Relaxed structures: Pnnm NiSb2(110) on C2/m CoGe(001)

2 cells of NiSb2(110) on 3 of CoGe(001), with [1-10] along [1-30]; the film is strained by +4.8% and −2.2% in the plane and −0.9% along its normal. The learned potential PET-MAD placed the film on the substrate, for up to three pairs of terminations. DFT then relaxed up to 6 Å on each side of the interface, with the rest of the substrate held and the rest of the film rigid, and the same atoms of each slab alone.

The interface (36 Co, 36 Ge, 12 Ni and 24 Sb atoms), relaxed in r2SCAN+rVV10:
108
Lattice="-5.556 -5.7774 0 5.556 -5.7774 0 0 0 38.4" pbc="T T F"
Ge -0.003 -11.454 6.733
Ge -1.855 -5.676 6.733
Ge 1.849 -5.676 6.733
Ge -1.854 -8.327 7.299
Ge 1.85 -8.327 7.299
Ge -0.002 -2.55 7.299
Co -3.706 -6.962 7.483
Co -0.002 -6.962 7.483
Co 3.702 -6.962 7.483
Co -0.003 -9.524 8.024
Co -1.855 -3.747 8.024
Co 1.849 -3.747 8.024
Co -1.854 -6.162 9.09
Co 1.85 -6.162 9.09
Ge -3.706 -4.73 9.136
Ge -0.002 -4.73 9.136
Ge 3.702 -4.73 9.136
Co -0.002 -0.385 9.09
Ge -3.708 -7.647 9.736
Ge -0.004 -7.647 9.736
Ge 3.7 -7.647 9.736
Co -0.001 -9.901 10.522
Co -1.853 -4.123 10.522
Co 1.851 -4.123 10.522
Ge -1.853 -6.416 11.46
Ge 1.851 -6.416 11.46
Ge -0.001 -0.639 11.46
Ge -1.852 -9.358 11.906
Ge 1.852 -9.358 11.906
Ge 0 -3.581 11.906
Co 0 -7.932 12.119
Co -1.852 -2.154 12.119
Co 1.852 -2.154 12.119
Co 0 -10.342 12.954
Co -1.852 -4.565 12.954
Co 1.852 -4.565 12.954
Co -1.852 -6.976 13.789
Co 1.852 -6.976 13.789
Co 0 -1.198 13.789
Ge -3.704 -5.55 14.001
Ge 0 -5.55 14.001
Ge 3.704 -5.55 14.001
Ge 0 -8.476 14.482
Ge -1.852 -2.699 14.482
Ge 1.852 -2.699 14.482
Co 1.875 -4.976 15.318
Co 0.029 -10.751 15.4
Co -1.915 -4.99 15.376
Ge 1.914 -7.287 16.137
Ge -1.974 -7.252 16.235
Ge 0.054 -1.432 16.278
Ge -0.017 -4.512 16.66
Ge 3.708 -4.412 16.753
Ge -3.717 -4.3 16.825
Co 1.784 -3.025 16.843
Co -0.085 -8.681 16.921
Co -1.734 -2.966 16.852
Co 1.853 -5.497 17.653
Co -1.91 -5.387 17.803
Co 0.016 -11.102 17.872
Co 1.909 -7.939 18.409
Co -2.076 -7.795 18.566
Ge -0.051 -6.608 18.583
Co 0.123 -1.889 18.697
Ge 3.647 -6.425 18.928
Ge 1.768 -3.611 19.123
Ge -1.718 -3.477 19.187
Ge -0.063 -9.18 19.31
Ge -3.608 -6.112 19.307
Co 1.614 -5.852 20.005
Co -0.211 -11.328 20.318
Co -1.41 -5.65 20.285
Sb 0.279 -2.042 21.246
Sb 3.083 -4.758 21.534
Ni -0.81 -8.851 21.577
Ni 3.335 -7.287 21.602
Ni -3.626 -5.952 21.708
Ni 0.468 -4.524 21.807
Sb 0.755 -7.055 21.989
Sb -2.066 -4.029 22.114
Sb 0.463 -10.387 23.194
Sb -2.34 -7.464 23.195
Sb 4.04 -6.557 23.975
Sb 1.286 -3.692 24.041
Sb 0.85 -7.058 24.968
Sb -1.94 -4.183 25.039
Ni 1.138 -9.576 25.536
Ni -1.622 -6.706 25.517
Ni 2.531 -5.26 25.61
Ni -0.263 -2.361 25.575
Sb -1.336 -9.228 26.107
Sb -4.114 -6.339 26.107
Sb 3.79 -6.806 27.203
Sb 1.012 -3.917 27.203
Sb 1.896 -8.806 27.899
Sb -0.882 -5.917 27.899
Sb -1.366 -9.308 29.049
Sb -4.144 -6.419 29.049
Ni 0.356 -7.492 29.44
Ni -2.422 -4.604 29.44
Ni 4.491 -6.047 29.453
Ni 1.713 -3.158 29.453
Sb 2.042 -5.643 30.253
Sb -0.736 -2.755 30.253
Sb 1.607 -9.051 31.072
Sb -1.171 -6.162 31.072
Sb -0.397 -11.14 31.744
Sb -3.175 -8.252 31.744

The strained slab of Pnnm NiSb2(110) alone (12 Ni and 24 Sb atoms), relaxed in r2SCAN+rVV10:
36
Lattice="-5.556 -5.7774 0 5.556 -5.7774 0 0 0 24" pbc="T T F"
Sb 2.971 -4.89 6.73
Sb 0.193 -2.001 6.73
Ni 3.3 -7.375 7.311
Ni 0.522 -4.486 7.311
Ni -0.952 -8.88 7.361
Ni -3.73 -5.991 7.36
Sb 0.776 -7.035 7.52
Sb -2.002 -4.146 7.52
Sb 0.389 -10.358 8.768
Sb -2.389 -7.47 8.768
Sb 4.041 -6.599 9.525
Sb 1.263 -3.71 9.525
Sb 0.784 -7.115 10.459
Sb -1.994 -4.226 10.459
Ni 1.088 -9.633 11.088
Ni -1.69 -6.744 11.088
Ni 2.473 -5.304 11.136
Ni -0.305 -2.415 11.136
Sb -1.392 -9.272 11.644
Sb -4.17 -6.384 11.644
Sb 3.734 -6.851 12.741
Sb 0.956 -3.962 12.741
Sb 1.84 -8.85 13.436
Sb -0.938 -5.962 13.436
Sb -1.421 -9.352 14.586
Sb -4.199 -6.464 14.586
Ni 0.3 -7.537 14.978
Ni 4.435 -6.092 14.99
Ni -2.478 -4.648 14.978
Ni 1.657 -3.203 14.99
Sb 1.986 -5.688 15.79
Sb -0.792 -2.799 15.79
Sb 1.552 -9.095 16.609
Sb -1.226 -6.206 16.609
Sb 5.103 -5.407 17.281
Sb 2.325 -2.519 17.281

The interface (36 Co, 36 Ge, 12 Ni and 24 Sb atoms), relaxed in r2SCAN+rVV10:
108
Lattice="-5.556 -5.7774 0 5.556 -5.7774 0 0 0 38.4" pbc="T T F"
Ge -0.003 -11.454 6.717
Ge -1.855 -5.676 6.717
Ge 1.849 -5.676 6.717
Ge -1.854 -8.327 7.283
Ge 1.85 -8.327 7.283
Ge -0.002 -2.55 7.283
Co -3.706 -6.962 7.466
Co -0.002 -6.962 7.466
Co 3.702 -6.962 7.466
Co -0.003 -9.524 8.008
Co -1.855 -3.747 8.008
Co 1.849 -3.747 8.008
Co -1.854 -6.162 9.074
Co 1.85 -6.162 9.074
Ge -3.706 -4.73 9.12
Ge -0.002 -4.73 9.12
Ge 3.702 -4.73 9.12
Co -0.002 -0.385 9.074
Ge -3.708 -7.647 9.72
Ge -0.004 -7.647 9.72
Ge 3.7 -7.647 9.72
Co -0.001 -9.901 10.506
Co -1.853 -4.123 10.506
Co 1.851 -4.123 10.506
Ge -1.853 -6.416 11.444
Ge 1.851 -6.416 11.444
Ge -0.001 -0.639 11.444
Ge -1.852 -9.358 11.89
Ge 1.852 -9.358 11.89
Ge 0 -3.581 11.89
Co 0 -7.932 12.103
Co -1.852 -2.154 12.103
Co 1.852 -2.154 12.103
Co 0 -10.342 12.938
Co -1.852 -4.565 12.938
Co 1.852 -4.565 12.938
Co -1.852 -6.976 13.772
Co 1.852 -6.976 13.772
Co 0 -1.198 13.772
Ge -3.704 -5.55 13.985
Ge 0 -5.55 13.985
Ge 3.704 -5.55 13.985
Ge 0 -8.476 14.466
Ge -1.852 -2.699 14.466
Ge 1.852 -2.699 14.466
Co -0.007 -10.753 15.342
Co -1.839 -4.982 15.349
Co 1.861 -4.994 15.354
Ge -0.014 -1.455 16.208
Ge -1.833 -7.236 16.258
Ge 1.871 -7.233 16.254
Ge -3.664 -4.442 16.66
Ge -0.024 -4.413 16.691
Ge 3.711 -4.364 16.718
Co 0.053 -8.735 16.829
Co 1.832 -2.957 16.801
Co -1.87 -2.946 16.899
Co 0.066 -11.116 17.736
Co -1.837 -5.381 17.806
Co 1.811 -5.345 17.773
Co -1.86 -7.709 18.641
Co -0.048 -1.873 18.598
Co 1.938 -7.615 18.784
Ge 3.724 -6.12 18.853
Ge 1.696 -3.379 19.03
Ge 0.272 -9.164 19.071
Ge -3.721 -6.196 19.086
Ge 0.04 -6.24 19.069
Ge -1.917 -3.504 19.256
Co -0.104 -11.143 20.231
Co -1.837 -5.664 20.293
Co 2.04 -5.356 20.325
Sb -1.82 -9.197 20.868
Sb -0.094 -1.921 21.059
Sb 2.23 -7.696 21.461
Sb -0.07 -5.075 21.919
Ni -2.632 -4.41 22.317
Ni -0.193 -7.579 22.448
Ni 4.076 -6.037 22.35
Ni 1.472 -3.184 22.461
Sb 0.431 -10.091 22.676
Sb -2.645 -6.893 22.718
Sb 2.698 -4.74 24.041
Sb -0.186 -1.751 24.099
Sb 0.709 -6.713 24.679
Sb -2.047 -3.814 24.674
Sb -2.483 -7.181 25.748
Sb 0.297 -10.077 25.774
Ni 1.996 -8.258 26.314
Ni -0.782 -5.369 26.314
Ni 3.385 -3.921 26.312
Ni 0.607 -1.032 26.312
Sb 3.686 -6.447 26.937
Sb 0.908 -3.559 26.937
Sb 0.481 -6.919 27.942
Sb -2.297 -4.03 27.942
Sb -1.406 -8.93 28.603
Sb -4.184 -6.041 28.603
Sb 3.681 -6.48 29.853
Sb 0.903 -3.591 29.853
Ni -0.117 -10.471 30.146
Ni -2.895 -7.582 30.146
Ni 1.184 -6.127 30.157
Ni -1.594 -3.238 30.157
Sb 1.508 -8.597 30.963
Sb -1.27 -5.708 30.963
Sb -1.435 -8.954 31.717
Sb -4.213 -6.065 31.717

The strained slab of Pnnm NiSb2(110) alone (12 Ni and 24 Sb atoms), relaxed in r2SCAN+rVV10:
36
Lattice="-5.556 -5.7774 0 5.556 -5.7774 0 0 0 24" pbc="T T F"
Sb 0.001 -1.568 6.663
Sb -1.829 -9.31 6.938
Sb 2.583 -7.688 7.413
Sb -0.191 -4.814 7.472
Ni 0.011 -7.448 8.094
Ni 4.277 -5.801 8.197
Ni -2.562 -4.335 8.153
Ni 1.491 -2.931 8.17
Sb 0.561 -9.919 8.623
Sb -2.429 -6.812 8.564
Sb 2.695 -4.548 9.736
Sb -0.031 -1.588 9.747
Sb 0.799 -6.603 10.334
Sb -1.9 -3.628 10.399
Sb 0.405 -9.899 11.502
Sb -2.366 -7.021 11.469
Ni 2.105 -8.079 12.03
Ni -0.673 -5.19 12.03
Ni 3.494 -3.743 12.028
Ni 0.716 -0.854 12.028
Sb 3.795 -6.269 12.653
Sb 1.017 -3.38 12.653
Sb 0.591 -6.74 13.658
Sb -2.187 -3.851 13.658
Sb -1.297 -8.751 14.319
Sb -4.074 -5.862 14.319
Sb 3.79 -6.301 15.569
Sb 1.012 -3.413 15.569
Ni -0.008 -10.292 15.862
Ni -2.786 -7.404 15.862
Ni 1.293 -5.948 15.873
Ni -1.485 -3.06 15.873
Sb 1.617 -8.418 16.679
Sb -1.161 -5.529 16.679
Sb -1.326 -8.775 17.433
Sb -4.104 -5.886 17.433

The interface (36 Co, 36 Ge, 12 Ni and 24 Sb atoms), relaxed in r2SCAN+rVV10:
108
Lattice="-5.556 -5.7774 0 5.556 -5.7774 0 0 0 38.4" pbc="T T F"
Ge -0.003 -11.454 6.788
Ge -1.855 -5.676 6.788
Ge 1.849 -5.676 6.788
Ge -1.854 -8.327 7.354
Ge 1.85 -8.327 7.354
Ge -0.002 -2.55 7.354
Co -3.706 -6.962 7.538
Co -0.002 -6.962 7.538
Co 3.702 -6.962 7.538
Co -0.003 -9.524 8.079
Co -1.855 -3.747 8.079
Co 1.849 -3.747 8.079
Co -1.854 -6.162 9.145
Co 1.85 -6.162 9.145
Co -0.002 -0.385 9.145
Ge -3.706 -4.73 9.191
Ge -0.002 -4.73 9.191
Ge 3.702 -4.73 9.191
Ge -3.708 -7.647 9.792
Ge -0.004 -7.647 9.792
Ge 3.7 -7.647 9.792
Co -0.001 -9.901 10.577
Co -1.853 -4.123 10.577
Co 1.851 -4.123 10.577
Ge -1.853 -6.416 11.515
Ge 1.851 -6.416 11.515
Ge -0.001 -0.639 11.515
Ge -1.852 -9.358 11.962
Ge 1.852 -9.358 11.962
Ge 0 -3.581 11.962
Co 0 -7.932 12.174
Co -1.852 -2.154 12.174
Co 1.852 -2.154 12.174
Co 0 -10.342 13.009
Co -1.852 -4.565 13.009
Co 1.852 -4.565 13.009
Co -1.852 -6.976 13.844
Co 1.852 -6.976 13.844
Co 0 -1.198 13.844
Ge -3.704 -5.55 14.057
Ge 0 -5.55 14.057
Ge 3.704 -5.55 14.057
Ge 0 -8.476 14.537
Ge -1.852 -2.699 14.537
Ge 1.852 -2.699 14.537
Co 1.843 -4.979 15.371
Co 0.07 -10.777 15.451
Co -1.916 -4.973 15.473
Ge 1.781 -7.28 16.189
Ge -1.903 -7.216 16.325
Ge 0.112 -1.468 16.295
Ge 3.694 -4.5 16.734
Ge -0.004 -4.43 16.732
Co -0.121 -8.767 16.869
Co 1.887 -3.023 16.894
Ge -3.685 -4.279 16.973
Co -1.75 -2.904 17.004
Co 1.806 -5.476 17.73
Co -0.008 -11.129 17.922
Co -1.801 -5.321 17.941
Co 1.689 -7.901 18.47
Ge 3.714 -6.698 18.466
Co -1.963 -7.702 18.688
Co 0.229 -1.99 18.678
Ge -0.003 -6.37 18.992
Ge -3.701 -6.119 19.068
Ge -0.201 -9.137 19.206
Ge 1.841 -3.617 19.188
Ge -1.32 -3.576 19.449
Co 2.146 -5.841 20.078
Co -1.824 -5.789 20.5
Sb 2.266 -8.145 20.935
Sb 4.502 -5.221 20.975
Co -4.487 -6.538 21.183
Sb -2.434 -8.146 21.389
Sb 0.349 -5.428 21.724
Sb -3.04 -5.121 22.66
Sb -0.205 -2.233 22.696
Ni -1.21 -6.802 23.243
Ni 0.016 -11.222 23.331
Ni 2.848 -8.371 23.336
Ni 1.439 -3.965 23.426
Sb 0.333 -8.696 23.81
Sb 3.115 -5.824 23.875
Sb -2.8 -8.16 24.897
Sb -0.093 -5.31 24.974
Sb -4.769 -6.185 25.615
Sb -1.996 -3.272 25.65
Sb 0.34 -8.547 26.712
Sb 3.118 -5.658 26.712
Ni -3.522 -4.594 27.233
Ni -0.744 -1.706 27.233
Ni -2.136 -8.91 27.269
Ni 0.642 -6.021 27.269
Sb -1.836 -6.384 27.929
Sb 0.942 -3.495 27.929
Sb -5.083 -5.893 28.851
Sb -2.305 -3.004 28.851
Sb -1.417 -9.667 29.58
Sb 1.361 -6.778 29.58
Sb -1.821 -6.322 30.826
Sb 0.957 -3.433 30.826
Ni -0.094 -8.174 30.98
Ni 2.684 -5.285 30.98
Ni -4.349 -6.651 31.076
Ni -1.571 -3.762 31.076
Sb 1.538 -9.944 31.642
Sb 4.316 -7.056 31.642

The strained slab of Pnnm NiSb2(110) alone (12 Ni and 24 Sb atoms), relaxed in r2SCAN+rVV10:
36
Lattice="-5.556 -5.7774 0 5.556 -5.7774 0 0 0 24" pbc="T T F"
Sb -0.345 -10.104 6.698
Sb 1.743 -7.929 6.72
Sb -2.683 -8.368 7.442
Sb 0.069 -5.527 7.425
Sb -0.272 -2.14 8.238
Sb -3.043 -5.029 8.349
Ni 0.054 -11.191 8.961
Ni 2.829 -8.316 8.974
Ni 1.423 -4.034 9.018
Ni -1.411 -6.851 9.098
Sb 0.336 -8.665 9.405
Sb 3.163 -5.831 9.43
Sb -2.895 -8.268 10.587
Sb -0.071 -5.344 10.598
Sb -4.787 -6.208 11.229
Sb -1.992 -3.31 11.239
Sb 0.35 -8.62 12.362
Sb 3.128 -5.731 12.362
Ni -2.127 -8.983 12.919
Ni 0.651 -6.094 12.919
Ni -3.512 -4.667 12.883
Ni -0.734 -1.779 12.883
Sb -1.826 -6.457 13.58
Sb 0.952 -3.568 13.58
Sb -5.073 -5.966 14.502
Sb -2.295 -3.077 14.502
Sb -1.407 -9.74 15.231
Sb 1.371 -6.851 15.231
Sb -1.811 -6.395 16.476
Sb 0.967 -3.506 16.476
Ni -0.084 -8.247 16.63
Ni 2.694 -5.358 16.63
Ni -4.34 -6.724 16.726
Ni -1.562 -3.835 16.726
Sb -4.008 -4.24 17.293
Sb -1.23 -1.351 17.293
